Relaxed structures: amorphous Ge25Se40Te35

A learned potential made each cell by melting and quenching, and DFT then relaxed it at 0 K.

A cell of the glass, with its volume free (Ge25Se40Te35), relaxed in r2SCAN+rVV10:
100
Lattice="14.984 0 0 0 14.984 0 0 0 14.984" pbc="T T T"
Ge 2.924 3.189 0.086
Se 9.878 7.869 0.317
Ge 0.276 4.745 0.469
Se 3.093 13.784 0.519
Se 6.441 0.865 0.859
Se 6.042 7.944 0.873
Se 0.932 2.551 1.206
Te 9.129 11.751 1.561
Se 12.017 3.497 1.701
Te 6.408 12.04 1.729
Te 4.959 3.47 1.88
Ge 8.159 7.381 1.875
Te 12.683 10.815 1.959
Se 0.001 6.212 2.339
Se 8.489 5.097 2.372
Te 14.37 12.914 2.496
Ge 6.075 9.576 2.631
Te 1.707 11.518 3.034
Te 4.052 5.894 3.107
Ge 13.203 4.942 3.204
Se 3.928 9.196 3.664
Se 11.762 14.857 3.744
Ge 11.843 2.281 3.775
Se 7.977 8.73 3.823
Se 11.229 10.491 4.023
Te 2.752 0.32 4.213
Ge 3.97 2.606 4.221
Se 11.74 6.539 4.198
Ge 9.754 5.225 4.386
Se 13.825 3.206 4.747
Se 9.794 2.873 4.832
Se 14.598 8.564 4.889
Te 2.482 4.575 5.041
Te 9.674 14.406 5.091
Ge 0.858 10.559 5.343
Se 6.065 2.545 5.351
Se 5.157 12.275 5.443
Ge 12.796 9.871 5.712
Ge 4.371 10.092 5.806
Te 8.405 6.141 6.396
Te 14.059 11.969 6.569
Se 5.995 8.617 6.71
Se 8.403 11.43 6.727
Ge 2.868 0.747 6.775
Se 2.405 9.959 7.062
Ge 5.125 1.57 7.298
Te 14.028 0.843 7.417
Se 10.764 14.337 7.408
Te 11.312 8.827 7.6
Se 11.672 3.93 7.665
Ge 4.818 13.009 7.69
Se 8.431 2.19 7.826
Te 1.242 2.444 7.844
Se 6.471 14.685 7.908
Ge 9.374 4.372 8.005
Te 14.559 6.249 8.032
Se 2.592 13.738 8.033
Ge 6.976 10.2 8.198
Ge 9.867 12.329 8.353
Te 2.85 6.317 8.877
Se 11.655 10.856 9.062
Se 4.923 3.049 9.165
Se 5.29 7.027 9.331
Se 5.185 11.313 9.309
Te 14.594 8.605 9.437
Ge 12.811 4.898 9.511
Te 13.896 14.393 9.738
Ge 7.232 2.906 9.751
Se 8.178 8.948 9.813
Se 8.448 4.946 10.119
Se 10.745 1.575 10.493
Te 8.644 13.092 10.488
Se 14.283 3.355 10.595
Te 2.047 8.242 10.769
Te 11.457 6.379 11.141
Ge 13.008 1.43 11.204
Ge 8.68 10.676 11.403
Se 7.209 1.403 11.575
Te 4.912 6.04 11.69
Te 1.67 12.913 11.706
Te 13.988 6.947 12.166
Te 14.942 10.786 12.213
Ge 9.43 1.481 12.463
Te 10.95 10.189 12.569
Se 5.349 13.633 12.674
Te 7.25 6.588 13.048
Se 3.682 1.94 13.238
Se 7.225 10.267 13.251
Te 12.028 13.515 13.307
Ge 3.457 12.47 13.541
Te 13.437 0.894 13.688
Se 9.735 3.399 13.87
Te 13.139 4.911 14.004
Te 3.575 9.912 14.127
Te 9.521 14.41 14.101
Te 7.337 4.089 14.192
Se 2.287 5.337 14.288
Ge 4.774 0.167 14.439
Ge 9.24 10.041 14.538
Te 0.935 10.185 14.749

A cell of the glass, with its volume free (Ge25Se40Te35), relaxed in r2SCAN+rVV10:
100
Lattice="14.8545 0 0 0 14.8545 0 0 0 14.8545" pbc="T T T"
Se 6.775 7.632 0.14
Ge 8.856 6.468 0.271
Te 7.8 1.45 0.373
Te 3.373 14.647 0.845
Te 5.082 3.211 0.939
Se 12.335 9.502 1.517
Ge 13.877 0.858 1.653
Se 1.34 3.264 1.693
Se 12.056 2.391 1.854
Te 1.401 10.679 1.944
Te 6.629 12.644 2.012
Ge 10.908 0.312 2.08
Se 5.995 5.143 2.384
Se 9.734 5.792 2.375
Se 8.626 9.585 2.354
Se 12.789 13.732 2.448
Ge 7.389 0.194 2.636
Se 5.063 9.386 2.775
Te 10.675 10.961 2.838
Te 14.67 6.947 2.857
Se 0.906 1.341 3.013
Ge 14.194 9.502 3.004
Se 2.32 6.846 3.397
Ge 2.824 9.188 3.486
Ge 9.108 7.675 3.736
Se 5.653 1.406 3.776
Se 9.402 0.314 3.914
Ge 5.677 11.324 4.06
Ge 6.297 3.664 4.266
Se 4.039 12.92 4.713
Te 13.177 3.928 4.81
Se 7.088 7.316 5.033
Te 0.35 12.873 5.115
Te 11.158 8.155 5.259
Se 8.408 3.79 5.367
Se 4.281 4.326 5.361
Te 13.683 10.642 5.355
Se 2.708 9.468 5.819
Te 7.164 10.691 6.072
Ge 2.499 11.789 6.186
Se 11.877 2.217 6.282
Te 11.171 12.562 6.317
Te 0.462 4.284 6.461
Te 6.911 13.424 6.484
Se 2.722 0.847 6.65
Ge 8.021 5.79 6.645
Se 13.537 0.807 7.129
Ge 4.161 2.697 7.06
Te 0.466 6.953 7.075
Se 6.293 1.66 7.548
Te 10.569 10.083 7.497
Te 9.291 14.045 7.767
Te 10.154 6.718 7.889
Se 6.366 5.427 8.382
Se 2.406 11.996 8.48
Te 0.304 9.87 8.821
Ge 2.81 0.959 9.068
Se 9.541 3.144 9.09
Ge 7.183 3.253 9.06
Se 3.181 3.367 9.103
Te 13.503 7.462 9.11
Ge 13.714 1.576 9.386
Se 13.749 3.944 9.527
Se 4.175 9.088 9.755
Te 4.995 14.564 9.804
Te 10.753 11.899 9.996
Ge 9.429 5.362 10.066
Te 0.762 0.154 10.405
Ge 1.943 8.773 10.505
Te 11.806 0.496 10.81
Se 1.748 6.386 10.872
Se 6.637 2.748 11.322
Se 7.423 8.555 11.251
Te 8.25 12.46 11.273
Se 11.227 6.032 11.505
Ge 12.677 4.185 11.623
Te 5.023 5.688 11.712
Te 4.109 12.747 11.664
Ge 5.106 8.369 11.798
Te 11.965 10.139 11.752
Ge 7.606 4.927 11.86
Se 11.451 2.362 12.52
Se 2.707 2.724 12.741
Ge 1.663 9.744 12.746
Te 0.831 12.204 12.752
Ge 0.775 6.351 13.05
Se 14.091 4.616 13.507
Ge 8.111 9.013 13.495
Te 13.069 11.834 13.605
Te 5.138 14.43 13.65
Se 14.729 8.451 13.674
Ge 3.877 4.487 13.842
Te 8.519 11.592 13.813
Te 4.046 9.576 13.877
Se 8.624 4.408 13.968
Se 10.22 8.049 14.021
Se 14.553 0.739 14.229
Te 9.896 14.543 14.649
Ge 1.826 1.716 14.738
Se 2.368 6.01 14.834

A cell of the glass, with its volume free (Ge25Se40Te35), relaxed in r2SCAN+rVV10:
100
Lattice="14.8803 0 0 0 14.8803 0 0 0 14.8803" pbc="T T T"
Ge 5.992 1.006 0.103
Se 13.603 14.335 0.201
Ge 8.331 8.106 0.286
Se 10.044 2.088 0.383
Te 5.862 6.65 0.378
Ge 14.669 5.086 0.871
Te 13.206 7.175 1.002
Ge 9.453 12.105 1.145
Ge 14.305 1.481 1.312
Te 6.819 12.095 1.639
Te 2.001 1.423 1.721
Ge 2.429 6.916 1.875
Te 4.485 8.541 1.959
Se 7.301 4.183 2.196
Te 11.091 10.148 2.164
Ge 12.557 13.884 2.319
Se 5.16 0.978 2.427
Te 0.468 8.583 2.433
Ge 9.339 2.978 2.481
Se 10.205 13.907 2.506
Te 11.43 4.287 3.091
Se 14.756 4.498 3.194
Se 13.072 1.088 3.358
Ge 1.978 3.461 3.385
Se 3.491 5.32 3.374
Te 8.486 7.262 3.46
Te 13.473 11.743 3.568
Te 3.067 12.202 3.592
Ge 6.508 2.496 3.655
Se 8.551 1.416 4.125
Ge 9.491 9.57 4.146
Se 2.502 9.832 4.111
Se 7.774 11.184 4.498
Te 0.726 13.468 4.467
Ge 10.485 6.067 4.659
Se 12.404 7.52 4.79
Se 5.575 3.608 5.542
Se 3.048 0.696 5.626
Se 1.689 2.601 5.635
Se 6.309 7.968 6.048
Se 0.852 7.427 6.318
Se 10.045 9.3 6.446
Se 13.572 4.317 6.534
Ge 7.703 9.867 6.521
Te 5.152 12.575 6.495
Te 6.834 14.803 6.537
Se 10.904 1.631 6.638
Ge 4.928 1.675 6.743
Se 9.663 5.257 6.728
Ge 13.511 6.691 6.724
Te 12.977 0.178 7.157
Ge 11.419 3.807 7.424
Te 0.888 12.951 7.379
Se 3.261 10.095 7.568
Se 14.375 10.861 7.666
Ge 4.711 8.201 7.796
Se 3.594 6.096 7.991
Ge 1.137 9.102 8.002
Te 6.742 11.314 8.448
Se 12.508 7.504 8.694
Se 4.09 2.189 8.894
Te 10.029 12.96 9.034
Te 0.107 2.585 9.1
Se 7.114 4.625 9.228
Se 10.824 10.589 9.445
Te 12.283 14.369 9.739
Se 11.394 3.919 9.804
Ge 5.172 5.878 9.771
Te 7.686 0.514 9.9
Se 5.819 8.162 9.922
Ge 6.148 2.612 10.033
Se 0.444 4.952 9.965
Ge 13.012 5.628 10.123
Te 1.176 8.288 10.473
Te 1.417 13.659 10.709
Se 9.501 7.568 10.858
Te 4.24 13.708 10.937
Te 4.138 10.989 11.103
Te 14.198 10.175 11.327
Te 0.466 1.199 11.519
Ge 9.771 9.88 11.471
Se 3.965 5.135 11.679
Te 9.406 1.292 11.928
Ge 5.475 3.397 12.274
Te 7.895 11.529 12.313
Se 12.924 6.193 12.415
Ge 10.804 7.215 12.83
Te 6.608 8.006 13.004
Se 7.406 4.327 13.299
Se 11.069 9.51 13.44
Te 9.838 12.974 13.593
Se 4.213 2.013 13.711
Te 4.052 10.254 13.817
Ge 8.053 2.134 14.019
Te 14.818 9.917 13.999
Te 5.602 13.371 14.368
Te 1.854 11.82 14.507
Se 13.615 3.219 14.689
Se 9.808 6.144 14.658
Se 1.921 5.61 14.81

A cell of the glass, with its volume free (Ge25Se40Te35), relaxed in r2SCAN+rVV10:
100
Lattice="14.812 0 0 0 14.812 0 0 0 14.812" pbc="T T T"
Se 12.542 7.34 0.12
Te 14.185 11.109 0.179
Te 1.08 6.292 0.329
Ge 6.669 1.853 0.366
Ge 12.088 9.633 0.457
Ge 8.194 5.536 0.575
Ge 9.346 11.018 0.778
Se 9.55 13.373 0.801
Se 4.35 1.676 0.982
Se 10.292 4.472 0.999
Se 7.156 10.139 1.009
Ge 4.939 7.085 1.348
Te 3.339 5.022 1.363
Ge 0.69 14.613 1.525
Se 2.564 13.118 1.803
Ge 11.505 6.27 2.018
Se 6.048 12.963 2.002
Se 8.071 1.645 2.276
Te 1.138 2.273 2.404
Se 7.014 6.566 2.4
Se 10.852 10.131 2.43
Ge 4.361 14.558 2.351
Se 1.664 8.91 2.464
Te 4.18 9.253 2.545
Te 13.351 13.451 2.498
Ge 8.075 14.086 2.516
Se 13.43 5.129 3
Te 13.125 2.448 4.043
Te 10.113 7.217 4.033
Se 13.561 8.815 4.004
Te 4.381 4.482 4.433
Te 8.975 4.749 4.366
Ge 2.741 2.347 4.594
Se 8.993 14.074 4.718
Se 7.607 10.313 4.791
Te 4.434 0.306 4.92
Ge 13.894 6.672 4.87
Ge 1.156 9.15 4.877
Te 1.479 14.008 5.083
Te 13.418 14.53 5.151
Te 10.619 2.754 5.408
Se 1.327 6.646 5.497
Se 11.321 11.404 5.835
Ge 8.959 11.947 5.875
Se 5.151 7.709 6.318
Se 7.136 2.09 6.531
Se 12.55 5.623 6.53
Se 4.295 11.478 6.527
Te 1.343 3.253 6.637
Ge 6.064 9.847 6.597
Te 5.587 4.133 7.029
Ge 7.253 6.471 7.105
Ge 1.744 14.408 7.673
Se 13.883 9.154 7.767
Ge 11.726 10.199 7.829
Se 10.119 0.408 7.878
Te 14.586 1.306 7.877
Ge 12.504 7.265 8.241
Te 7.995 12.512 8.195
Se 10.355 8.321 8.343
Te 3.974 0.702 8.415
Ge 8.622 2.219 8.417
Te 9.795 4.532 8.361
Se 7.349 10.05 8.565
Ge 3.738 11.609 8.832
Te 2.074 6.423 8.918
Se 1.483 12.424 8.968
Te 0.075 4.591 9.43
Se 12.999 13.445 9.559
Te 6.536 6.756 9.735
Ge 11.205 0.132 9.979
Se 3.705 9.551 10.017
Te 11.741 11.333 10.161
Se 7.248 1.719 10.288
Se 5.202 12.842 10.269
Se 12.139 2.22 10.609
Te 12.987 6.204 10.565
Te 8.868 5.6 10.702
Te 3.096 1.468 10.957
Te 4.608 3.757 11.064
Te 3.015 6 11.508
Ge 5.077 10.82 11.541
Se 9.785 13.852 11.571
Se 7.355 10.108 11.936
Ge 8.553 0.979 12.157
Te 0.028 9.978 12.551
Ge 12.069 1.73 12.979
Te 0.635 4.552 13.026
Se 6.716 0.216 13.45
Se 9.832 2.488 13.427
Se 3.868 11.231 13.526
Te 12.691 14.04 13.518
Te 2.443 9.105 13.55
Se 10.494 10.41 13.607
Te 0.539 14.557 13.72
Se 5.283 7.403 13.798
Se 9.018 7.234 13.921
Ge 7.204 8.77 13.88
Se 6.773 4.012 14.152
Te 13.396 3.235 14.623

A cell of the glass, with its volume free (Ge25Se40Te35), relaxed in r2SCAN+rVV10:
100
Lattice="14.6431 0 0 0 14.6431 0 0 0 14.6431" pbc="T T T"
Se 5.808 11.347 0.014
Ge 8.466 5.012 0.11
Se 1.871 6.713 0.109
Ge 1.621 9.175 0.095
Se 4.426 3.987 0.48
Se 13.908 9.097 0.48
Te 7.691 0.111 0.681
Se 9.001 7.135 1.056
Se 6.147 7.169 1.529
Ge 3.898 6.111 1.589
Se 11.701 14.05 1.629
Ge 14.519 7.075 1.659
Te 7.284 3.454 1.882
Te 12.838 5.057 1.851
Se 1.72 1.414 2.005
Se 2.978 9.54 2.025
Te 9.953 2.743 2.308
Ge 3.396 3.045 2.426
Te 14.563 12.348 2.749
Se 4.043 12.914 2.984
Ge 10.196 6.22 3.167
Te 10.752 12.284 3.295
Se 11.329 8.519 3.425
Se 7.771 10.281 3.362
Ge 2.239 11.392 3.358
Se 2.863 5.093 3.501
Ge 2.938 0.246 3.696
Ge 6.564 8.241 3.658
Se 0.358 7.538 3.951
Se 4.647 1.839 4.08
Se 12.914 0.99 4.229
Ge 13.802 5.5 4.308
Ge 9.448 9.147 4.684
Se 4.539 7.946 4.843
Te 7.115 14.305 4.826
Ge 14.346 13.814 4.902
Se 8.241 7.099 4.984
Te 8.639 1.984 5.239
Te 9.694 13.526 5.473
Te 0.675 3.781 5.567
Te 6.998 4.149 5.594
Se 1.909 10.612 5.579
Se 1.806 14.575 5.737
Te 11.772 6.028 5.9
Se 5.539 11.696 6.012
Ge 13.284 2.284 6.185
Ge 4.054 9.843 6.244
Te 12.919 9.773 6.529
Se 11.288 3.605 6.641
Te 10.124 10.061 7.057
Te 13.202 12.97 7.138
Te 3.929 4.915 7.283
Se 0.946 7.409 7.358
Te 7.222 11.149 7.865
Te 4.681 14.635 7.88
Se 13.807 0.805 7.974
Te 8.107 4.614 8.15
Te 6.578 8.356 8.409
Ge 13.647 8.19 8.501
Te 8.849 0.291 8.738
Te 3.94 9.091 8.744
Ge 1.918 5.71 8.774
Te 2.678 1.503 8.973
Se 0.238 4.083 9.237
Se 11.928 6.681 9.186
Te 5.662 5.509 9.363
Te 6.489 1.305 9.814
Te 11.82 2.493 10.081
Se 11.34 12.211 10.102
Te 0.673 12.578 10.078
Se 14.254 8.983 10.645
Ge 9.514 13.573 10.83
Te 8.991 8.433 10.864
Te 9.82 4.064 11.225
Te 2.729 6.238 11.202
Te 3.829 2.452 11.278
Ge 13.149 13.213 11.338
Ge 12.73 7.276 11.362
Se 4.266 12.742 11.358
Ge 0.717 4.509 11.558
Se 7.613 12.434 11.64
Se 8.031 2.364 11.919
Ge 12.535 0.921 12.048
Ge 2.155 12.08 12.185
Te 6.911 8.243 12.629
Se 2.466 9.713 12.623
Te 1.283 2.215 12.729
Se 13.479 5.446 12.701
Te 6.845 5.46 12.71
Se 10.325 0.116 12.861
Te 10.881 8.083 12.934
Se 13.304 12.035 13.406
Ge 4.548 13.145 13.69
Se 5.578 0.638 13.97
Se 13.386 1.701 14.048
Ge 7.811 12.484 14.035
Ge 11.265 12.896 14.243
Se 2.223 13.177 14.303
Se 10.379 3.65 14.401
Se 9.717 11.135 14.531

A cell of the glass, with its volume free (Ge25Se40Te35), relaxed in r2SCAN+rVV10:
100
Lattice="14.9459 0 0 0 14.9459 0 0 0 14.9459" pbc="T T T"
Se 1.084 2.48 -0.001
Te 12.455 0.347 0.113
Se 6.424 12.393 0.142
Te 0.617 13.021 0.124
Ge 13.66 2.665 0.184
Ge 1.833 6.343 0.788
Ge 10.344 1.926 1.232
Se 8.24 0.512 1.298
Se 8.505 8.279 1.286
Se 2.119 8.657 1.285
Se 4.299 2.654 1.707
Te 2.615 12.022 1.748
Te 3.788 0.063 1.83
Te 7.641 4.372 1.844
Ge 2.013 3.053 2.131
Se 13.244 4.011 2.087
Te 10.287 11.394 2.068
Se 9.926 4.98 2.737
Se 5.167 6.528 2.844
Se 1.7 5.285 2.899
Ge 6.782 8.368 2.897
Se 5.274 10.17 2.908
Ge 3.629 8.414 3.103
Ge 9.663 7.305 3.177
Se 14.443 0.424 3.43
Te 12.041 12.842 3.536
Se 10.785 1.293 3.63
Ge 12.915 2.247 3.639
Te 13.989 10.801 3.589
Te 12.049 8.045 3.938
Te 7.869 14.084 4.099
Ge 1.406 1.682 4.153
Te 1.285 12.241 4.195
Te 3.365 0 4.578
Te 6.396 1.474 4.714
Se 8.116 8.116 4.848
Se 2.529 8.341 5.174
Ge 6.081 5.892 5.28
Te 4.248 3.806 5.522
Se 13.313 3.463 5.656
Te 8.408 3.077 5.909
Ge 0.358 2.336 6.325
Ge 4.519 7.618 6.346
Se 9.916 10.516 6.307
Se 7.291 13.27 6.538
Te 12.05 7.183 6.578
Te 5.947 9.731 6.973
Te 3.966 11.618 7.179
Te 14.935 14.832 7.241
Te 9.662 0.838 7.326
Ge 11.541 9.516 7.722
Ge 9.089 12.259 7.66
Se 1.364 3.859 7.84
Se 4.708 3.106 7.95
Te 13.678 10.992 7.975
Te 11.389 2.827 8.148
Ge 7.008 3.596 8.135
Te 0.612 8.906 8.07
Se 7.349 5.962 8.225
Se 3.512 6.79 8.378
Te 11.305 13.549 8.477
Te 2.419 10.634 9.19
Ge 0.921 0.377 9.625
Se 3.304 0.482 9.639
Ge 5.528 6.725 9.608
Se 7.828 11.809 9.597
Te 12.727 5.356 9.686
Ge 14.912 4.002 9.812
Se 10.49 8.873 9.789
Se 7.679 2.494 10.133
Se 6.426 8.82 10.215
Te 10.028 3.666 10.472
Se 14.552 1.894 10.84
Ge 9.616 10.852 10.806
Se 1.637 5.028 11.143
Te 11.214 12.894 11.254
Se 0.704 13.608 11.317
Te 13.375 7.981 11.415
Se 5.256 5.414 11.544
Ge 3.034 14.028 11.539
Se 4.453 12.118 11.641
Te 14.401 10.488 11.975
Ge 0.582 6.811 12.296
Ge 7.321 8.246 12.367
Se 2.361 8.407 12.39
Se 7.667 14.517 12.44
Te 11.157 1.644 12.629
Se 8.78 10.111 12.887
Te 9.098 6.373 13.018
Ge 4.149 6.973 13.022
Se 12.629 3.722 13.23
Ge 5.638 13.521 13.167
Se 3.914 0.227 13.455
Te 7.929 4.155 14.021
Se 5.62 8.56 14.014
Te 10.66 12.532 14.447
Se 14.739 6.305 14.526
Se 3.625 5.29 14.601
Ge 8.35 13.763 14.61
Te 13.979 10.825 14.741
